Relaxed structures: P63mc ZnO(11-20) on F-43m BeSe(110)

2 cells of ZnO(11-20) on 3 of BeSe(110), with [0001] along [001]; the film is strained by −0.9% and −2.3% in the plane and +2.0% along its normal. The learned potential PET-MAD placed the film on the substrate, for up to three pairs of terminations. DFT then relaxed up to 6 Å on each side of the interface, with the rest of the substrate held and the rest of the film rigid, and the same atoms of each slab alone.

The interface (30 Be, 56 O, 30 Se and 56 Zn atoms), relaxed in r2SCAN+rVV10:
172
Lattice="0 5.1555 0 -10.9365 0 0 0 0 53.76" pbc="T T F"
Se -10.934 1.208 6.863
Se -7.289 1.208 6.863
Se -3.643 1.208 6.863
Be -9.112 2.209 7.41
Be -5.466 2.209 7.41
Be -1.821 2.209 7.41
Be -10.934 0.011 8.741
Be -7.288 0.011 8.741
Be -3.643 0.011 8.741
Se -9.112 3.871 8.803
Se -5.467 3.871 8.803
Se -1.821 3.871 8.803
Se -7.29 1.28 10.61
Se -3.645 1.28 10.61
Se 0.001 1.28 10.61
Be -9.112 2.573 10.632
Be -5.467 2.573 10.632
Be -1.821 2.573 10.632
Be -7.291 0 12.431
Be -3.646 0 12.431
Be 0 0 12.431
Se -9.114 3.867 12.431
Se -5.468 3.867 12.431
Se -1.823 3.867 12.431
Se -7.291 1.289 14.254
Se -3.646 1.289 14.254
Se 0 1.289 14.254
Be -9.114 2.578 14.254
Be -5.468 2.578 14.254
Be -1.823 2.578 14.254
Be -7.291 0 16.077
Be -3.646 0 16.077
Be 0 0 16.077
Se -9.114 3.867 16.077
Se -5.468 3.867 16.077
Se -1.823 3.867 16.077
Se -7.291 1.289 17.899
Se -3.646 1.289 17.899
Se 0 1.289 17.899
Be -9.114 2.578 17.899
Be -5.468 2.578 17.899
Be -1.823 2.578 17.899
Se -9.134 3.886 19.685
Se -5.455 3.861 19.715
Se -1.832 3.867 19.737
Be -7.286 5.124 19.673
Be -3.641 0.002 19.753
Be -0.027 0.034 19.758
Se -7.309 1.354 21.439
Be -9.216 2.481 21.389
Be -1.798 2.492 21.492
Be -5.431 2.589 21.539
Se -0.025 1.212 21.619
Se -3.636 1.274 21.633
Be -7.356 5.034 22.948
Se -9.018 3.699 23.238
Se -5.533 4.05 23.308
Se -1.99 3.59 23.476
Be -3.5 0.111 23.641
Be -0.019 3.475 24.206
O -3.42 0.606 25.139
Zn -3.233 2.559 25.346
Zn -8.587 2.608 25.369
O -8.6 0.711 25.504
O -10.588 3.295 25.65
Zn -5.202 4.972 25.657
Zn -10.282 0.074 25.89
O -4.876 3.16 26.012
Zn -2.524 5.128 26.911
O -0.652 0.623 27.119
O -7.922 3.197 27.113
O -2.391 3.189 27.08
Zn -7.866 0.001 27.171
O -6.037 0.58 27.198
Zn -0.597 2.586 27.203
Zn -6.078 2.526 27.271
O -3.297 0.599 28.638
Zn -3.354 2.587 28.675
Zn -10.724 0.003 28.824
O -8.852 0.603 28.765
Zn -8.815 2.573 28.751
O -10.665 3.2 28.823
Zn -5.146 5.111 28.828
O -5.198 3.17 28.914
Zn -2.527 0.001 30.365
O -6.101 0.585 30.418
O -0.658 0.617 30.434
Zn -0.665 2.585 30.437
O -7.98 3.177 30.412
O -2.519 3.185 30.388
Zn -7.963 5.141 30.412
Zn -6.127 2.544 30.47
O -8.826 0.606 32.058
O -3.357 0.606 32.058
Zn -8.838 2.576 32.061
Zn -3.37 2.576 32.061
O -10.701 3.181 32.061
O -5.233 3.181 32.061
Zn -10.692 5.153 32.059
Zn -5.224 5.153 32.059
O -6.091 0.606 33.707
O -0.623 0.606 33.707
Zn -6.104 2.576 33.71
Zn -0.636 2.576 33.71
O -7.967 3.181 33.71
O -2.498 3.181 33.71
Zn -7.958 5.153 33.708
Zn -2.49 5.153 33.708
O -8.826 0.606 35.355
O -3.357 0.606 35.355
Zn -8.838 2.576 35.358
Zn -3.37 2.576 35.358
O -10.701 3.181 35.358
O -5.233 3.181 35.358
Zn -10.692 5.153 35.356
Zn -5.224 5.153 35.356
O -6.091 0.606 37.004
O -0.623 0.606 37.004
Zn -6.104 2.576 37.007
Zn -0.636 2.576 37.007
O -7.967 3.181 37.007
O -2.498 3.181 37.007
Zn -7.958 5.153 37.005
Zn -2.49 5.153 37.005
O -8.826 0.606 38.652
O -3.357 0.606 38.652
Zn -8.838 2.576 38.655
Zn -3.37 2.576 38.655
O -10.701 3.181 38.655
O -5.233 3.181 38.655
Zn -10.692 5.153 38.653
Zn -5.224 5.153 38.653
O -6.091 0.606 40.301
O -0.623 0.606 40.301
Zn -6.104 2.576 40.304
Zn -0.636 2.576 40.304
O -7.967 3.181 40.304
O -2.498 3.181 40.304
Zn -7.958 5.153 40.302
Zn -2.49 5.153 40.302
O -8.826 0.606 41.949
O -3.357 0.606 41.949
Zn -8.838 2.576 41.952
Zn -3.37 2.576 41.952
O -10.701 3.181 41.952
O -5.233 3.181 41.952
Zn -10.692 5.153 41.95
Zn -5.224 5.153 41.95
O -6.074 0.597 43.605
O -0.606 0.597 43.605
Zn -6.122 2.565 43.575
Zn -0.654 2.565 43.575
O -7.986 3.174 43.607
O -2.518 3.174 43.607
Zn -7.938 5.142 43.573
Zn -2.47 5.142 43.573
O -8.798 0.613 45.229
O -3.33 0.613 45.229
O -10.732 3.19 45.232
O -5.263 3.19 45.232
Zn -8.883 2.575 45.282
Zn -3.414 2.575 45.282
Zn -10.647 5.152 45.281
Zn -5.179 5.152 45.281
Zn -6.328 2.428 46.66
Zn -0.86 2.428 46.66
Zn -7.732 5.005 46.654
Zn -2.264 5.005 46.654
O -6.04 0.61 46.901
O -0.572 0.61 46.901
O -8.021 3.187 46.901
O -2.553 3.187 46.901

The strained slab of P63mc ZnO(11-20) alone (56 O and 56 Zn atoms), relaxed in r2SCAN+rVV10:
112
Lattice="0 5.1555 0 -10.9365 0 0 0 0 34.56" pbc="T T F"
O -8.79 0.636 6.563
O -3.321 0.637 6.562
O -10.771 3.213 6.565
O -5.302 3.213 6.564
Zn -9.078 2.454 6.806
Zn -3.609 2.455 6.805
Zn -10.482 5.031 6.811
Zn -5.013 5.032 6.811
Zn -7.928 0.023 8.182
Zn -2.46 0.023 8.182
O -6.079 0.638 8.237
O -0.611 0.639 8.236
Zn -6.164 2.6 8.183
Zn -0.696 2.6 8.183
O -8.013 3.217 8.235
O -2.545 3.216 8.234
Zn -10.688 0.013 9.893
Zn -5.219 0.013 9.893
O -8.824 0.624 9.857
O -3.356 0.624 9.857
Zn -8.872 2.591 9.892
Zn -3.403 2.591 9.892
O -10.736 3.201 9.857
O -5.268 3.201 9.857
Zn -7.97 0.021 11.508
Zn -2.501 0.021 11.508
O -6.107 0.63 11.518
O -0.638 0.63 11.518
Zn -6.122 2.599 11.51
Zn -0.654 2.599 11.51
O -7.985 3.207 11.519
O -2.517 3.206 11.519
Zn -10.708 0.017 13.156
Zn -5.24 0.017 13.156
O -8.841 0.625 13.155
O -3.373 0.625 13.155
Zn -8.854 2.595 13.158
Zn -3.386 2.595 13.158
O -10.717 3.201 13.158
O -5.248 3.201 13.158
Zn -7.974 0.017 14.804
Zn -2.506 0.017 14.804
O -6.107 0.625 14.803
O -0.639 0.625 14.803
Zn -6.12 2.595 14.806
Zn -0.652 2.595 14.806
O -7.983 3.201 14.806
O -2.514 3.201 14.806
Zn -10.708 0.017 16.453
Zn -5.24 0.017 16.453
O -8.841 0.625 16.452
O -3.373 0.625 16.452
Zn -8.854 2.595 16.455
Zn -3.386 2.595 16.455
O -10.717 3.201 16.455
O -5.248 3.201 16.455
Zn -7.974 0.017 18.101
Zn -2.506 0.017 18.101
O -6.107 0.625 18.1
O -0.639 0.625 18.1
Zn -6.12 2.595 18.103
Zn -0.652 2.595 18.103
O -7.983 3.201 18.103
O -2.514 3.201 18.103
Zn -10.708 0.017 19.75
Zn -5.24 0.017 19.75
O -8.841 0.625 19.749
O -3.373 0.625 19.749
Zn -8.854 2.595 19.752
Zn -3.386 2.595 19.752
O -10.717 3.201 19.752
O -5.248 3.201 19.752
Zn -7.974 0.017 21.398
Zn -2.506 0.017 21.398
O -6.107 0.625 21.397
O -0.639 0.625 21.397
Zn -6.12 2.595 21.4
Zn -0.652 2.595 21.4
O -7.983 3.201 21.4
O -2.514 3.201 21.4
Zn -10.708 0.017 23.047
Zn -5.24 0.017 23.047
O -8.841 0.625 23.046
O -3.373 0.625 23.046
Zn -8.854 2.595 23.049
Zn -3.386 2.595 23.049
O -10.717 3.201 23.049
O -5.248 3.201 23.049
Zn -7.954 0.006 24.669
Zn -2.486 0.006 24.669
O -6.09 0.616 24.701
O -0.622 0.616 24.701
Zn -6.138 2.584 24.672
Zn -0.67 2.584 24.672
O -8.002 3.193 24.704
O -2.534 3.193 24.704
O -8.814 0.632 26.325
O -3.345 0.632 26.325
O -10.748 3.209 26.329
O -5.279 3.209 26.329
Zn -10.663 0.016 26.378
Zn -5.195 0.016 26.378
Zn -8.899 2.594 26.379
Zn -3.43 2.594 26.379
Zn -6.344 2.448 27.757
Zn -0.876 2.448 27.757
Zn -7.748 5.024 27.75
Zn -2.279 5.024 27.75
O -6.056 0.629 27.997
O -0.588 0.629 27.997
O -8.037 3.206 27.998
O -2.568 3.206 27.998
